Relaxed structures from a DFT study of AlH2(N(CH3)3) adsorbed on Pt(111)

They can include metastable forms and reference structures, such as a clean host or a free molecule. Learned potentials proposed many of the starting structures, and made any amorphous part.

A slab (AlC3H11NPt76), relaxed in rev-vdW-DF2 with the first 38 atoms held:
92
Lattice="12.1874 0 0 -6.0937 10.5546 0 0 0 27.5" pbc="T T F"
Pt 0 0 6
Pt 4.811 0.555 6
Pt 9.622 1.111 6
Pt 2.245 1.667 6
Pt 7.056 2.222 6
Pt -0.321 2.777 6
Pt 4.49 3.333 6
Pt 9.301 3.889 6
Pt 1.924 4.444 6
Pt 6.735 5 6
Pt -0.641 5.555 6
Pt 4.169 6.111 6
Pt -3.207 6.666 6
Pt 1.604 7.222 6
Pt 6.414 7.777 6
Pt -0.962 8.333 6
Pt 3.849 8.888 6
Pt -3.528 9.444 6
Pt 1.283 9.999 6
Pt 3.207 0.37 8.283
Pt 8.018 0.926 8.283
Pt 0.641 1.481 8.283
Pt 5.452 2.037 8.283
Pt 10.263 2.592 8.283
Pt 2.886 3.148 8.283
Pt 7.697 3.703 8.283
Pt 0.321 4.259 8.283
Pt 5.132 4.814 8.283
Pt -2.245 5.37 8.283
Pt 2.566 5.925 8.283
Pt 7.377 6.481 8.283
Pt 0 7.036 8.283
Pt 4.811 7.592 8.283
Pt -2.566 8.147 8.283
Pt 2.245 8.703 8.283
Pt -5.132 9.258 8.283
Pt -0.321 9.814 8.283
Pt 4.49 10.369 8.283
Pt 1.609 0.184 10.546
Pt 6.416 0.742 10.544
Pt 11.23 1.295 10.546
Pt 3.851 1.852 10.546
Pt 8.661 2.407 10.546
Pt 1.286 2.961 10.546
Pt 6.096 3.518 10.546
Pt -1.281 4.071 10.547
Pt 3.531 4.628 10.547
Pt 8.342 5.184 10.547
Pt 0.964 5.736 10.543
Pt 5.777 6.295 10.547
Pt -1.6 6.849 10.546
Pt 3.212 7.404 10.542
Pt -4.164 7.961 10.547
Pt 0.644 8.516 10.543
Pt 5.46 9.073 10.543
Pt -1.921 9.628 10.547
Pt 2.89 10.184 10.542
Pt 0.009 0.011 12.844
Pt 4.816 0.567 12.844
Pt 9.633 1.126 12.842
Pt 2.253 1.677 12.843
Pt 7.064 2.236 12.844
Pt -0.312 2.789 12.844
Pt 4.499 3.343 12.844
Pt 9.309 3.899 12.844
Pt 1.934 4.452 12.845
Pt 6.744 5.011 12.844
Pt -0.633 5.565 12.845
Pt 4.18 6.119 12.845
Pt -3.198 6.676 12.844
Pt 1.613 7.227 12.834
Pt 6.425 7.787 12.845
Pt -0.958 8.341 12.843
Pt 3.862 8.897 12.834
Pt -3.52 9.454 12.844
Pt 1.291 10.01 12.838
H 1.248 10.056 14.971
H 1.651 7.581 15.264
H 3.576 9.127 15.262
C 1.184 10.126 16.104
H 7.639 0.578 16.375
C 1.561 7.708 16.362
C 3.471 9.256 16.359
H 0.123 9.975 16.367
H 0.507 7.59 16.648
H 3.803 10.266 16.631
N 2.039 9.072 16.747
H 2.179 6.955 16.866
H 4.083 8.502 16.872
Al 1.583 9.638 18.523
H 8.647 0.175 19.11
H 0.321 8.91 19.116

A slab (AlC3H11NPt76), relaxed in rev-vdW-DF2 with the first 38 atoms held:
92
Lattice="12.1874 0 0 -6.0937 10.5546 0 0 0 27.5" pbc="T T F"
Pt 0 0 6
Pt 4.811 0.555 6
Pt 9.622 1.111 6
Pt 2.245 1.667 6
Pt 7.056 2.222 6
Pt -0.321 2.777 6
Pt 4.49 3.333 6
Pt 9.301 3.889 6
Pt 1.924 4.444 6
Pt 6.735 5 6
Pt -0.641 5.555 6
Pt 4.169 6.111 6
Pt -3.207 6.666 6
Pt 1.604 7.222 6
Pt 6.414 7.777 6
Pt -0.962 8.333 6
Pt 3.849 8.888 6
Pt -3.528 9.444 6
Pt 1.283 9.999 6
Pt 3.207 0.37 8.283
Pt 8.018 0.926 8.283
Pt 0.641 1.481 8.283
Pt 5.452 2.037 8.283
Pt 10.263 2.592 8.283
Pt 2.886 3.148 8.283
Pt 7.697 3.703 8.283
Pt 0.321 4.259 8.283
Pt 5.132 4.814 8.283
Pt -2.245 5.37 8.283
Pt 2.566 5.925 8.283
Pt 7.377 6.481 8.283
Pt 0 7.036 8.283
Pt 4.811 7.592 8.283
Pt -2.566 8.147 8.283
Pt 2.245 8.703 8.283
Pt -5.132 9.258 8.283
Pt -0.321 9.814 8.283
Pt 4.49 10.369 8.283
Pt 1.608 0.185 10.547
Pt 6.418 0.741 10.542
Pt 11.23 1.295 10.546
Pt 3.85 1.853 10.544
Pt 8.664 2.406 10.545
Pt 1.286 2.963 10.546
Pt 6.095 3.518 10.546
Pt -1.28 4.072 10.546
Pt 3.53 4.63 10.546
Pt 8.341 5.182 10.547
Pt 0.965 5.739 10.547
Pt 5.776 6.295 10.547
Pt -1.602 6.847 10.543
Pt 3.211 7.406 10.547
Pt -4.166 7.96 10.546
Pt 0.646 8.515 10.542
Pt 5.457 9.072 10.547
Pt -1.922 9.627 10.543
Pt 2.894 10.184 10.543
Pt 0.008 0.011 12.844
Pt 4.819 0.566 12.838
Pt 9.631 1.123 12.844
Pt 2.25 1.678 12.844
Pt 7.067 2.238 12.841
Pt -0.313 2.788 12.843
Pt 4.498 3.347 12.844
Pt 9.31 3.9 12.844
Pt 1.933 4.454 12.844
Pt 6.743 5.01 12.844
Pt -0.632 5.564 12.845
Pt 4.178 6.122 12.844
Pt -3.199 6.676 12.845
Pt 1.614 7.23 12.845
Pt 6.423 7.787 12.844
Pt -0.953 8.338 12.834
Pt 3.859 8.898 12.845
Pt -3.524 9.452 12.843
Pt 1.297 10.009 12.834
H 4.738 0.589 14.97
H -0.776 8.702 15.269
H 1.029 10.387 15.263
C 4.658 0.647 16.104
H 3.612 0.405 16.357
H 4.931 1.68 16.381
C -0.867 8.822 16.367
C 0.914 10.518 16.358
H 7.255 1.001 16.619
H -1.904 8.618 16.663
N -0.499 10.221 16.749
H -0.183 8.122 16.866
H 1.585 9.823 16.879
Al 5.096 0.199 18.522
H 5.979 1.363 19.108
H -2.202 9.933 19.116

A slab (AlC3H11NPt76), relaxed in rev-vdW-DF2 with the first 38 atoms held:
92
Lattice="12.1874 0 0 -6.0937 10.5546 0 0 0 27.5" pbc="T T F"
Pt 0 0 6
Pt 4.811 0.555 6
Pt 9.622 1.111 6
Pt 2.245 1.667 6
Pt 7.056 2.222 6
Pt -0.321 2.777 6
Pt 4.49 3.333 6
Pt 9.301 3.889 6
Pt 1.924 4.444 6
Pt 6.735 5 6
Pt -0.641 5.555 6
Pt 4.169 6.111 6
Pt -3.207 6.666 6
Pt 1.604 7.222 6
Pt 6.414 7.777 6
Pt -0.962 8.333 6
Pt 3.849 8.888 6
Pt -3.528 9.444 6
Pt 1.283 9.999 6
Pt 3.207 0.37 8.283
Pt 8.018 0.926 8.283
Pt 0.641 1.481 8.283
Pt 5.452 2.037 8.283
Pt 10.263 2.592 8.283
Pt 2.886 3.148 8.283
Pt 7.697 3.703 8.283
Pt 0.321 4.259 8.283
Pt 5.132 4.814 8.283
Pt -2.245 5.37 8.283
Pt 2.566 5.925 8.283
Pt 7.377 6.481 8.283
Pt 0 7.036 8.283
Pt 4.811 7.592 8.283
Pt -2.566 8.147 8.283
Pt 2.245 8.703 8.283
Pt -5.132 9.258 8.283
Pt -0.321 9.814 8.283
Pt 4.49 10.369 8.283
Pt 1.607 0.184 10.547
Pt 6.417 0.737 10.544
Pt 11.23 1.296 10.546
Pt 3.853 1.849 10.547
Pt 8.664 2.406 10.543
Pt 1.288 2.961 10.546
Pt 6.096 3.517 10.543
Pt -1.275 4.073 10.543
Pt 3.531 4.629 10.546
Pt 8.342 5.185 10.542
Pt 0.966 5.739 10.546
Pt 5.774 6.298 10.543
Pt -1.6 6.849 10.547
Pt 3.21 7.406 10.547
Pt -4.167 7.961 10.547
Pt 0.644 8.515 10.546
Pt 5.455 9.073 10.547
Pt -1.921 9.626 10.546
Pt 2.889 10.183 10.546
Pt 0.01 0.01 12.844
Pt 4.817 0.563 12.844
Pt 9.635 1.116 12.842
Pt 2.254 1.676 12.844
Pt 7.065 2.231 12.838
Pt -0.311 2.787 12.844
Pt 4.493 3.343 12.843
Pt 9.314 3.9 12.834
Pt 1.932 4.454 12.844
Pt 6.742 5.014 12.834
Pt -0.632 5.566 12.845
Pt 4.177 6.12 12.845
Pt -3.198 6.678 12.845
Pt 1.612 7.231 12.844
Pt 6.422 7.788 12.845
Pt -0.953 8.343 12.844
Pt 3.858 8.897 12.845
Pt -3.52 9.453 12.843
Pt 1.293 10.005 12.844
H 7.012 2.185 14.968
H 9.113 3.55 15.261
H 6.924 4.69 15.269
C 6.957 2.102 16.102
H 7.5 1.182 16.373
H 5.886 2.051 16.36
C 9.036 3.393 16.356
C 6.866 4.547 16.367
H 9.554 2.461 16.618
N 7.596 3.299 16.747
H 5.811 4.463 16.659
H 9.496 4.243 16.877
H 7.333 5.404 16.869
Al 7.261 2.647 18.52
H 8.426 1.765 19.103
H 5.88 3.111 19.117

A slab (AlC3H11NPt76), relaxed in rev-vdW-DF2 with the first 38 atoms held:
92
Lattice="12.1874 0 0 -6.0937 10.5546 0 0 0 27.5" pbc="T T F"
Pt 0 0 6
Pt 4.811 0.555 6
Pt 9.622 1.111 6
Pt 2.245 1.667 6
Pt 7.056 2.222 6
Pt -0.321 2.777 6
Pt 4.49 3.333 6
Pt 9.301 3.889 6
Pt 1.924 4.444 6
Pt 6.735 5 6
Pt -0.641 5.555 6
Pt 4.169 6.111 6
Pt -3.207 6.666 6
Pt 1.604 7.222 6
Pt 6.414 7.777 6
Pt -0.962 8.333 6
Pt 3.849 8.888 6
Pt -3.528 9.444 6
Pt 1.283 9.999 6
Pt 3.207 0.37 8.283
Pt 8.018 0.926 8.283
Pt 0.641 1.481 8.283
Pt 5.452 2.037 8.283
Pt 10.263 2.592 8.283
Pt 2.886 3.148 8.283
Pt 7.697 3.703 8.283
Pt 0.321 4.259 8.283
Pt 5.132 4.814 8.283
Pt -2.245 5.37 8.283
Pt 2.566 5.925 8.283
Pt 7.377 6.481 8.283
Pt 0 7.036 8.283
Pt 4.811 7.592 8.283
Pt -2.566 8.147 8.283
Pt 2.245 8.703 8.283
Pt -5.132 9.258 8.283
Pt -0.321 9.814 8.283
Pt 4.49 10.369 8.283
Pt 1.604 0.187 10.542
Pt 6.418 0.739 10.547
Pt 11.227 1.296 10.546
Pt 3.851 1.851 10.547
Pt 8.662 2.405 10.546
Pt 1.285 2.963 10.546
Pt 6.096 3.515 10.546
Pt -1.281 4.073 10.547
Pt 3.531 4.628 10.547
Pt 8.341 5.181 10.544
Pt 0.966 5.74 10.546
Pt 5.776 6.293 10.546
Pt -1.599 6.85 10.543
Pt 3.212 7.405 10.547
Pt -4.168 7.961 10.542
Pt 0.648 8.517 10.543
Pt 5.455 9.073 10.545
Pt -1.921 9.629 10.542
Pt 2.89 10.183 10.546
Pt 0.006 0.01 12.844
Pt 4.819 0.568 12.845
Pt 9.629 1.121 12.844
Pt 2.252 1.678 12.844
Pt 7.064 2.232 12.844
Pt -0.313 2.787 12.844
Pt 4.497 3.343 12.843
Pt 9.31 3.895 12.844
Pt 1.933 4.455 12.844
Pt 6.74 5.007 12.843
Pt -0.63 5.561 12.844
Pt 4.177 6.12 12.844
Pt -3.199 6.676 12.838
Pt 1.612 7.231 12.845
Pt 6.416 7.788 12.842
Pt -0.95 8.344 12.835
Pt 3.855 8.899 12.844
Pt -3.521 9.459 12.832
Pt 1.291 10.01 12.845
H -3.34 6.673 14.97
H -3.457 9.194 15.249
H -1.269 8.051 15.278
C -3.43 6.609 16.102
H 7.679 6.568 16.329
C -3.532 9.057 16.348
H -2.9 5.69 16.405
C -1.359 7.908 16.373
H -4.592 8.972 16.623
H -0.842 6.981 16.654
N -2.804 7.813 16.747
H -0.91 8.766 16.89
H -3.074 9.919 16.851
Al -3.165 7.177 18.52
H -2.01 6.295 19.126
H 7.636 7.651 19.095

A slab (AlC3H11NPt76), relaxed in rev-vdW-DF2 with the first 38 atoms held:
92
Lattice="12.1874 0 0 -6.0937 10.5546 0 0 0 27.5" pbc="T T F"
Pt 0 0 6
Pt 4.811 0.555 6
Pt 9.622 1.111 6
Pt 2.245 1.667 6
Pt 7.056 2.222 6
Pt -0.321 2.777 6
Pt 4.49 3.333 6
Pt 9.301 3.889 6
Pt 1.924 4.444 6
Pt 6.735 5 6
Pt -0.641 5.555 6
Pt 4.169 6.111 6
Pt -3.207 6.666 6
Pt 1.604 7.222 6
Pt 6.414 7.777 6
Pt -0.962 8.333 6
Pt 3.849 8.888 6
Pt -3.528 9.444 6
Pt 1.283 9.999 6
Pt 3.207 0.37 8.283
Pt 8.018 0.926 8.283
Pt 0.641 1.481 8.283
Pt 5.452 2.037 8.283
Pt 10.263 2.592 8.283
Pt 2.886 3.148 8.283
Pt 7.697 3.703 8.283
Pt 0.321 4.259 8.283
Pt 5.132 4.814 8.283
Pt -2.245 5.37 8.283
Pt 2.566 5.925 8.283
Pt 7.377 6.481 8.283
Pt 0 7.036 8.283
Pt 4.811 7.592 8.283
Pt -2.566 8.147 8.283
Pt 2.245 8.703 8.283
Pt -5.132 9.258 8.283
Pt -0.321 9.814 8.283
Pt 4.49 10.369 8.283
Pt 1.597 0.186 10.531
Pt 6.415 0.751 10.541
Pt 11.219 1.301 10.545
Pt 3.85 1.856 10.534
Pt 8.653 2.406 10.533
Pt 1.281 2.967 10.533
Pt -1.28 4.083 10.531
Pt 3.528 4.633 10.545
Pt 0.952 5.747 10.54
Pt 3.206 7.405 10.534
Pt 0.636 8.522 10.531
Pt 5.453 9.065 10.533
Pt -1.93 9.631 10.546
Pt 2.889 10.181 10.534
Pt 6.106 3.537 10.574
Pt 8.332 5.197 10.649
Pt 5.782 6.283 10.578
Pt -1.626 6.85 10.575
Pt -4.165 7.952 10.577
Pt -0.006 0.017 12.842
Pt 4.817 0.583 12.838
Pt 2.234 1.694 12.834
Pt 7.062 2.203 12.846
Pt 4.43 3.306 12.838
Pt 9.419 3.735 12.815
Pt 1.911 4.457 12.842
Pt -0.622 5.554 12.846
Pt 4.081 6.158 12.846
Pt 1.58 7.242 12.84
Pt 6.367 7.839 12.837
Pt -0.904 8.397 12.834
Pt 3.833 8.893 12.844
Pt -3.544 9.549 12.841
Pt 1.298 10.011 12.838
Pt 9.629 1.053 12.854
Pt -0.268 2.762 12.855
Pt 6.568 5.005 12.979
Pt -3.158 6.845 12.975
H 6.201 5 14.532
Al 8.445 5.066 14.457
H -3.052 7.21 14.524
H 8.66 2.698 16.129
H -1.545 4.113 16.105
N 8.655 4.805 16.405
H -1.684 5.861 16.444
H 7.059 3.398 16.495
C 8.13 3.446 16.735
C -2.071 4.867 16.708
H 6.852 5.8 16.924
H -3.88 6.839 16.907
C 7.92 5.847 17.174
H 8.284 3.245 17.807
H -1.912 4.675 17.78
H 8.056 5.676 18.253
